Relaxed crystal structures

Cr9CoB6 (I4/m), relaxed in PBEsol:
{"group": "I4/m", "cell": {"a": 5.319, "c": 9.986}, "sites": [["Cr", "2a", 0, 0, 0], ["Cr", "16i", 0.1697, 0.3277, 0.1482], ["Co", "2b", 0, 0, 0.5], ["B", "4e", 0, 0, 0.2462], ["B", "8h", 0.124, 0.6152, 0]]}

Cr3Si4 (I4/mmm), relaxed in PBEsol:
{"group": "I4/mmm", "cell": {"a": 2.986, "c": 18.188}, "sites": [["Cr", "2a", 0, 0, 0], ["Cr", "4e", 0, 0, 0.1469], ["Si", "4e", 0, 0, 0.4275], ["Si", "4e", 0, 0, 0.2879]]}
